Relaxed structures: Fm-3m Al(111) on C2/m Ca3V2O8(201)

8 cells of Al(111) on 1 of Ca3V2O8(201), with [10-1] along [010]; the film is strained by +3.6% and −2.5% in the plane and −0.1% along its normal. The learned potential PET-MAD placed the film on the substrate, for up to three pairs of terminations. DFT then relaxed up to 6 Å on each side of the interface, with the rest of the substrate held and the rest of the film rigid, and the same atoms of each slab alone.

The interface (48 Al, 21 Ca, 56 O and 14 V atoms), relaxed in r2SCAN+rVV10:
139
Lattice="5.4834 0 0 -2.7417 10.0937 0 0 0 48" pbc="T T F"
O 1.94 3.284 7.206
O 1.135 0.062 7.633
O 3.907 0.776 7.736
O 2.219 5.934 7.97
Ca 0.17 2.144 8.361
V 2.56 4.272 8.37
Ca 2.628 8.29 8.411
V -0.101 10.031 8.411
O 0.281 8.316 8.452
O 4.274 4.083 8.7
Ca 0.003 6.088 8.725
O 1.583 3.78 9.735
O 2.356 0.518 10.01
O -1.615 6.99 10.182
O 2.311 9.325 10.34
O 1.095 6.499 10.691
O -0.313 2.043 10.779
V 2.694 6.455 11.334
Ca 2.721 2.33 11.398
Ca -0.032 8.606 11.389
V 5.31 0.447 11.467
Ca -0.019 4.305 11.487
O 3.056 4.853 11.833
O 1.201 0.186 12.46
O 3.945 0.304 12.469
O 2.742 7.476 12.671
O 0 5.777 13.127
O 1.403 2.967 13.378
O 4.081 2.967 13.378
O 0 8.457 13.877
Ca 2.742 0.707 14.326
V 0 2.7 14.326
Ca 2.742 4.768 14.383
V 0 6.837 14.441
Ca 2.742 8.829 14.44
O 0 1.079 14.89
O -1.403 6.57 15.389
O 1.403 6.57 15.389
O 0 3.76 15.64
O 2.742 2.061 16.096
O -1.403 9.345 16.347
O 1.403 9.345 16.347
O 2.742 4.742 16.846
Ca 2.742 7.085 17.296
V 0 9.078 17.295
Ca 0 1.053 17.352
V 2.742 3.122 17.41
Ca 0 5.114 17.409
O 0 7.457 17.859
O 1.339 2.854 18.358
O 4.144 2.854 18.358
O 2.742 0.044 18.609
O 2.742 8.439 19.065
O -1.339 5.63 19.316
O 1.339 5.63 19.316
O 0 1.026 19.815
Ca 0 3.37 20.265
V 2.742 5.362 20.264
Ca 0 7.431 20.322
Ca 2.742 1.399 20.378
V 2.742 9.5 20.379
O 2.742 3.742 20.828
O -1.339 9.232 21.327
O 1.339 9.232 21.327
O 2.742 6.423 21.578
O 0 4.724 22.034
O 1.224 1.886 22.231
O 3.909 1.952 22.376
O 0.255 7.333 22.832
V -0.141 1.612 23.239
Ca -0.008 9.78 23.181
Ca 2.446 3.707 23.26
Ca 2.649 7.824 23.295
V -0.156 5.761 23.372
O 2.442 10.081 23.797
O 3.724 5.734 24.009
O 0.018 2.557 24.628
O 0.941 5.257 24.619
O 2.488 1.1 24.906
O -1.13 8.477 24.895
O 1.635 8.015 25.608
O 3.038 3.754 25.774
Ca 0.371 0.099 26.082
Ca 2.688 6.024 26.086
V -0.026 8.029 26.131
V 2.842 2.092 26.228
Ca -0.084 3.867 26.404
O -0.702 6.57 26.972
O 4.267 1.667 27.168
O 1.447 1.953 27.277
O -0.28 9.262 27.324
Al -1.003 6.622 28.881
Al 4.289 1.677 29.086
Al 0.14 9.296 29.141
Al 1.528 1.767 29.163
Al 3.01 4.281 29.345
Al 1.714 6.741 29.348
Al 2.884 9.259 29.414
Al 0.272 4.251 29.485
Al 0.188 7.628 31.53
Al 1.572 0.046 31.574
Al 4.287 0.051 31.6
Al 0.195 2.513 31.593
Al 2.951 2.553 31.568
Al -1.147 5.124 31.611
Al 1.61 5.099 31.642
Al 2.957 7.608 31.619
Al 0.206 0.906 33.854
Al 2.948 0.906 33.854
Al 1.577 3.429 33.854
Al 4.319 3.429 33.854
Al 0.206 5.953 33.854
Al 2.948 5.953 33.854
Al -1.165 8.476 33.854
Al 1.577 8.476 33.854
Al 1.577 1.747 36.148
Al 4.319 1.747 36.148
Al 0.206 4.27 36.148
Al 2.948 4.27 36.148
Al -1.164 6.794 36.148
Al 1.577 6.794 36.148
Al 0.206 9.317 36.148
Al 2.948 9.317 36.148
Al 1.579 0.108 38.434
Al 4.321 0.108 38.434
Al 0.208 2.632 38.434
Al 2.95 2.632 38.434
Al -1.162 5.155 38.434
Al 1.579 5.155 38.434
Al 0.208 7.679 38.434
Al 2.95 7.679 38.434
Al 0.205 0.976 40.747
Al 2.947 0.976 40.747
Al 1.576 3.5 40.747
Al 4.318 3.5 40.747
Al 0.205 6.023 40.747
Al 2.947 6.023 40.747
Al -1.166 8.546 40.747
Al 1.576 8.546 40.747

The slab of C2/m Ca3V2O8(201) alone (21 Ca, 56 O and 14 V atoms), relaxed in r2SCAN+rVV10:
91
Lattice="5.4834 0 0 -2.7417 10.0937 0 0 0 33.6" pbc="T T F"
O 1.94 3.284 6.657
O 1.135 0.062 7.084
O 3.907 0.776 7.188
O 2.219 5.934 7.421
Ca 0.17 2.144 7.812
V 2.56 4.272 7.821
O 0.281 8.316 7.903
Ca 2.628 8.29 7.862
V -0.101 10.031 7.862
O 4.274 4.083 8.151
Ca 0.003 6.088 8.176
O 1.583 3.78 9.186
O 2.356 0.518 9.461
O -1.615 6.99 9.633
O 2.311 9.325 9.791
O 1.095 6.499 10.142
O -0.313 2.043 10.23
Ca 2.721 2.33 10.849
V 2.694 6.455 10.785
Ca -0.032 8.606 10.84
V 5.31 0.447 10.918
Ca -0.019 4.305 10.938
O 3.056 4.853 11.284
O 1.201 0.186 11.912
O 3.945 0.304 11.92
O 2.742 7.476 12.122
O 0 5.777 12.578
O 1.403 2.967 12.829
O 4.081 2.967 12.829
O 0 8.457 13.328
Ca 2.742 0.707 13.778
V 0 2.7 13.777
Ca 2.742 4.768 13.835
V 0 6.837 13.892
Ca 2.742 8.829 13.891
O 0 1.079 14.341
O -1.403 6.57 14.84
O 1.403 6.57 14.84
O 0 3.76 15.091
O 2.742 2.061 15.547
O -1.403 9.345 15.798
O 1.403 9.345 15.798
O 2.742 4.742 16.297
Ca 2.742 7.085 16.747
V 0 9.078 16.746
Ca 0 1.053 16.804
V 2.742 3.122 16.861
Ca 0 5.114 16.86
O 0 7.457 17.31
O 1.339 2.854 17.809
O 4.144 2.854 17.809
O 2.742 0.044 18.06
O 2.742 8.439 18.516
O -1.339 5.63 18.767
O 1.339 5.63 18.767
O 0 1.026 19.266
Ca 0 3.37 19.716
V 2.742 5.362 19.715
Ca 2.742 1.399 19.83
Ca 0 7.431 19.773
V 2.742 9.5 19.83
O 2.742 3.742 20.279
O -1.339 9.232 20.778
O 1.339 9.232 20.778
O 2.742 6.423 21.029
O 0 4.724 21.485
O 1.543 1.8 21.69
O 4.289 1.926 21.687
O -0.321 7.338 22.325
V 0.173 1.659 22.688
Ca 2.764 7.888 22.675
Ca 2.778 3.596 22.758
V 0.05 5.738 22.828
Ca 0.013 9.867 22.75
O 0.326 0.064 23.375
O 1.654 5.703 23.467
O 0.436 2.872 23.82
O -1.125 5.196 23.977
O 3.16 1.581 24.138
O 1.146 8.438 24.413
Ca 2.745 6.094 25.439
O -1.544 8.103 25.442
V 2.84 2.158 25.735
O 2.458 3.871 25.689
Ca 0.12 3.888 25.762
V 0.174 7.927 25.773
Ca 2.549 10.045 25.777
O 0.529 6.268 26.162
O 1.553 1.33 26.392
O 4.331 2.025 26.535
O 0.778 8.917 26.943

The strained slab of Fm-3m Al(111) alone (48 Al atoms), relaxed in r2SCAN+rVV10:
48
Lattice="5.4834 0 0 -2.7417 10.0937 0 0 0 25.6" pbc="T T F"
Al 1.569 1.718 7.094
Al 4.311 1.718 7.094
Al 0.198 4.241 7.094
Al 2.94 4.241 7.094
Al -1.172 6.765 7.094
Al 1.569 6.764 7.094
Al 0.199 9.288 7.094
Al 2.941 9.288 7.094
Al 1.562 0.067 9.401
Al 4.303 0.067 9.401
Al 0.191 2.59 9.401
Al 2.933 2.59 9.401
Al -1.18 5.113 9.401
Al 1.562 5.113 9.401
Al 0.191 7.637 9.401
Al 2.933 7.637 9.401
Al 0.193 0.943 11.652
Al 2.934 0.943 11.652
Al 1.564 3.467 11.652
Al 4.305 3.467 11.652
Al 0.193 5.99 11.652
Al 2.934 5.99 11.652
Al -1.178 8.514 11.652
Al 1.564 8.514 11.652
Al 1.564 1.784 13.946
Al 4.305 1.784 13.946
Al 0.193 4.308 13.946
Al 2.934 4.308 13.946
Al -1.178 6.831 13.946
Al 1.564 6.831 13.946
Al 0.193 9.355 13.946
Al 2.934 9.355 13.946
Al 1.566 0.146 16.232
Al 4.307 0.146 16.232
Al 0.195 2.67 16.232
Al 2.937 2.67 16.232
Al -1.176 5.193 16.232
Al 1.566 5.193 16.232
Al 0.195 7.716 16.232
Al 2.937 7.716 16.232
Al 0.192 1.014 18.545
Al 2.933 1.014 18.545
Al 1.562 3.537 18.545
Al 4.304 3.537 18.545
Al 0.192 6.061 18.545
Al 2.933 6.061 18.545
Al -1.179 8.584 18.545
Al 1.562 8.584 18.545
